Relaxed point defects in Ga2Ge2O7 (P21/c)

Each is one defect in a periodic cell, named by the atoms that it adds and removes. Nearby atoms may have rearranged, and its site needn't be the most stable one. Unless it was free, the lattice is the bulk crystal's, which may come from another functional.

One interstitial Cu atom (CuGa16Ge16O56, charge +1), loosely relaxed in r2SCAN:
89
Lattice="-8.6966 0 -5.4502 2.5443 0 -10.8723 1.2722 -9.6891 -5.4362" pbc="T T T"
O -4.707 -7.736 -20.024
O -5.235 -5.063 -18.914
O 0.803 -9.664 -18.165
Ga -4.012 -7.944 -18.195
O -5.499 -7.149 -17.248
O -2.415 -4.825 -16.947
O -3.211 -7.606 -16.373
O 1.703 -7.672 -16.283
O -4.137 -2.137 -16.282
O -0.915 -9.502 -16.136
O -4.909 -4.898 -15.738
Ga -4.644 -6.686 -15.498
Ge 2.784 -8.763 -15.362
Ga 0.322 -6.626 -15.436
Ge -2.186 -8.635 -15.319
O -6.001 -7.729 -14.595
Ge -5.77 -3.923 -14.587
Ge -0.837 -3.813 -14.572
O -3.289 -9.668 -14.47
O -1.169 -7.417 -14.499
Ga -3.339 -1.799 -14.475
O -2.088 -4.684 -13.741
O 1.143 -6.977 -13.644
O -3.925 -6.87 -13.623
O -4.681 -2.879 -13.622
O 0.222 -2.751 -13.559
O -6.511 -5.056 -13.492
O -0.544 -9.665 -13.042
Ga -5.298 -7.937 -12.782
Ga -0.295 -7.875 -12.757
Ge -2.836 -5.828 -12.657
O -5.318 -0.083 -12.721
Ge 2.199 -5.929 -12.636
O -2.633 -1.982 -12.639
Ge -6.445 -1.095 -11.88
O -6.767 -7.139 -11.822
O -1.656 -6.874 -11.842
O 1.067 -4.928 -11.785
Ga -3.979 -3.063 -11.753
Ga 1.024 -3.105 -11.724
Ge -1.483 -1.013 -11.721
O -3.681 -4.841 -11.505
O 2.225 -0.19 -11.063
O -4.469 -7.568 -10.984
O -2.244 -9.617 -10.859
O 0.402 -7.752 -10.878
O -5.407 -2.147 -10.856
O -0.37 -2.084 -10.848
O -6.153 -4.915 -10.297
Ga -5.922 -6.703 -10.06
Ge 1.528 -8.779 -9.951
Ge -3.477 -8.642 -9.985
Ga -0.938 -6.642 -10.025
O -3.105 -2.598 -10
O -0.945 -4.822 -9.947
O 1.747 -2.861 -9.922
O -4.594 -9.658 -9.135
O -2.396 -7.524 -9.092
Ge -7.012 -3.955 -9.141
Ge -2.107 -3.813 -9.145
Ga -4.608 -1.81 -9.058
Ga 0.385 -1.854 -9.002
O 0.653 -0.063 -8.787
O -3.369 -4.742 -8.385
O -0.124 -7.01 -8.216
O -5.19 -6.879 -8.176
O -5.965 -2.872 -8.186
O -1.087 -2.738 -8.117
O 1.241 -2.307 -7.268
O -3.871 -2.077 -7.251
O -6.624 -0.075 -7.285
Ga -1.557 -7.815 -7.246
Ge 0.929 -5.933 -7.222
Ge -4.115 -5.81 -7.228
Ge -2.648 -1.039 -6.531
O -2.928 -6.836 -6.404
O -0.223 -4.942 -6.391
Ge -7.731 -1.077 -6.407
Ga -0.235 -3.121 -6.337
Ga -5.248 -3.043 -6.309
O 0.993 -0.246 -5.579
O -1.587 -2.037 -5.491
O -2.234 -4.799 -4.545
O 0.494 -2.934 -4.515
O -4.385 -2.594 -4.538
Cu -2.774 -0.319 -3.679
Ga -0.786 -1.967 -3.57
O -0.655 -0.118 -3.413
O -0.027 -2.306 -1.804

One interstitial Cu atom (CuGa16Ge16O56, charge +3, atomic moments summing to 1.9 μB), loosely relaxed in r2SCAN:
89
Lattice="-8.6966 0 -5.4502 2.5443 0 -10.8723 1.2722 -9.6891 -5.4362" pbc="T T T"
O -4.932 -7.531 -19.884
O -1.92 -9.678 -19.717
O -4.437 -9.656 -18.481
Ga -3.975 -7.876 -18.228
O -5.356 -6.873 -17.281
O -2.434 -4.87 -17.014
O -3.28 -7.67 -16.337
O -4.065 -2.06 -16.287
O -5.869 -9.592 -16.056
Ga -4.665 -6.628 -15.463
O -4.656 -4.797 -15.516
Ge -2.208 -8.73 -15.374
Ga 0.347 -6.655 -15.413
O -1.913 -2.762 -15.317
Ge 2.833 -8.821 -15.233
Ge -5.757 -3.739 -14.708
O -1.039 -7.659 -14.581
O -6.172 -7.407 -14.473
Ge -0.796 -3.862 -14.5
Ga -3.312 -1.802 -14.421
O -3.931 -6.878 -13.603
O 1.021 -6.877 -13.558
O -4.726 -2.809 -13.556
O 0.276 -2.792 -13.54
O -1.716 -4.867 -13.409
O -5.435 -9.667 -12.878
Ga -0.308 -7.986 -12.767
Ga -5.313 -7.867 -12.674
O -2.485 -2.196 -12.669
Ge -2.807 -5.933 -12.608
Ge 2.133 -5.868 -12.616
O -0.244 -0.063 -12.527
O -6.715 -6.791 -11.884
O -1.761 -7.134 -11.832
Ga -3.96 -3.007 -11.765
Ge -1.452 -1.058 -11.752
Ge -6.475 -0.965 -11.829
Ga 1.024 -2.973 -11.726
O -3.863 -4.939 -11.515
O 1.399 -4.749 -11.532
O -2.713 -0.025 -11.146
O 0.529 -7.626 -10.957
O -7.233 -9.503 -10.873
O -4.419 -7.537 -10.886
O -5.355 -2.021 -10.887
O -0.479 -2.212 -10.773
O -1.175 -4.946 -10.255
Ga -0.932 -6.752 -10.097
Ga -4.668 -5.902 -9.965
O -6.24 -4.893 -10.049
O -3.191 -2.739 -9.971
O 1.896 -2.491 -9.992
Ge -3.489 -8.769 -9.948
Ge 1.554 -8.645 -9.89
Ge -2.097 -3.916 -9.219
O -2.286 -7.748 -9.133
O 0.272 -0.059 -9.132
O 0.422 -9.602 -8.981
Ge -7.139 -3.723 -9.03
Ga 0.343 -1.891 -8.973
Ga -4.581 -1.799 -9.003
O -4.328 -0.018 -8.785
O -3.421 -5.067 -8.639
O 1.597 -4.559 -8.478
O -5.099 -6.885 -8.187
O -0.232 -6.856 -8.248
O -1.03 -3.035 -8.097
O -5.979 -2.819 -8.087
Ge 0.969 -5.81 -7.501
Ga -1.504 -7.962 -7.355
O -3.742 -2.295 -7.264
O -1.628 -0.113 -7.312
O 1.021 -2.031 -7.152
Ge -4.047 -5.91 -7.134
O -2.804 -6.929 -6.408
Ge -2.75 -1.075 -6.414
Ge -7.663 -0.993 -6.395
O 0.124 -4.92 -6.173
Ga -5.175 -3.052 -6.221
Ga -0.299 -3.081 -6.233
O -4.019 -0.194 -5.612
O -1.708 -2.11 -5.373
O -0.591 -7.476 -5.326
Cu 0.911 -6.142 -4.823
O -2.348 -4.839 -4.673
O 0.523 -2.64 -4.492
Ga -0.936 -1.732 -3.562
O 0.372 -5 -3.134
O -0.067 -2.098 -1.81

One interstitial Cu atom (CuGa16Ge16O56, charge +2, atomic moments summing to 1 μB), loosely relaxed in r2SCAN:
89
Lattice="-8.6966 0 -5.4502 2.5443 0 -10.8723 1.2722 -9.6891 -5.4362" pbc="T T T"
O -5.07 -7.473 -19.853
O -1.873 -9.683 -19.699
O -4.466 -9.656 -18.526
Ga -4.042 -7.862 -18.27
O -5.374 -6.862 -17.264
O -2.49 -4.879 -17.079
O -3.275 -7.681 -16.375
O -4.058 -2.037 -16.286
O -5.841 -9.609 -16.087
Ga -4.63 -6.624 -15.479
O -4.655 -4.792 -15.483
Ge -2.212 -8.733 -15.396
Ga 0.313 -6.661 -15.438
O -1.93 -2.8 -15.324
Ge 2.808 -8.811 -15.229
Ge -5.775 -3.743 -14.691
O -1.035 -7.679 -14.592
O -6.107 -7.434 -14.524
Ge -0.79 -3.87 -14.499
Ga -3.307 -1.802 -14.433
O -3.842 -6.908 -13.643
O -4.727 -2.798 -13.56
O 0.993 -6.82 -13.547
O 0.291 -2.804 -13.549
O -1.666 -4.884 -13.377
O -5.438 -9.674 -12.892
Ga -0.303 -7.969 -12.762
Ga -5.253 -7.876 -12.731
O -2.472 -2.217 -12.681
Ge -2.783 -5.943 -12.592
Ge 2.097 -5.832 -12.552
O -0.248 -0.075 -12.553
O -6.451 -6.684 -11.939
Ge -6.463 -0.984 -11.864
O -1.736 -7.136 -11.805
Ga -3.946 -3.024 -11.771
Ge -1.443 -1.07 -11.767
Ga 1.032 -2.989 -11.72
O -3.881 -4.951 -11.544
O 1.323 -4.769 -11.426
O -2.709 -0.054 -11.142
O 0.559 -7.618 -10.956
O -4.338 -7.566 -10.897
O -5.335 -2.016 -10.917
O -7.195 -9.439 -10.843
O -0.478 -2.232 -10.786
O -1.197 -4.964 -10.219
Ga -0.881 -6.755 -10.051
Ga -4.817 -5.949 -10.07
O -6.303 -4.879 -10.001
O -3.187 -2.744 -9.978
O 1.907 -2.475 -9.987
Ge -3.427 -8.767 -9.916
Ge 1.594 -8.655 -9.913
Ge -2.137 -3.943 -9.193
O 0.26 -0.09 -9.161
O -2.213 -7.766 -9.101
O 0.447 -9.613 -9.021
Ge -7.149 -3.713 -8.98
Ga 0.327 -1.918 -8.983
Ga -4.581 -1.803 -9.02
O -4.325 -0.021 -8.801
O -3.48 -5.074 -8.675
O 1.562 -4.537 -8.469
O -5.145 -6.921 -8.242
O -0.137 -6.889 -8.2
O -1.056 -3.032 -8.096
O -5.981 -2.764 -8.08
Ge 1.061 -5.824 -7.441
Ga -1.456 -7.951 -7.289
O -3.728 -2.293 -7.271
O -1.614 -0.097 -7.293
Ge -4.099 -5.927 -7.196
O 1.015 -2.045 -7.163
O -2.854 -6.923 -6.439
Ge -2.729 -1.085 -6.413
Ge -7.667 -0.958 -6.374
O 0.104 -4.937 -6.181
Ga -5.179 -3.051 -6.244
Ga -0.29 -3.101 -6.232
O -3.986 -0.223 -5.576
O -0.679 -7.538 -5.376
O -1.701 -2.133 -5.376
Cu 0.692 -6.096 -4.765
O -2.37 -4.845 -4.701
O 0.54 -2.631 -4.491
Ga -0.914 -1.74 -3.563
O 0.307 -4.791 -2.907
O -0.093 -2.044 -1.778
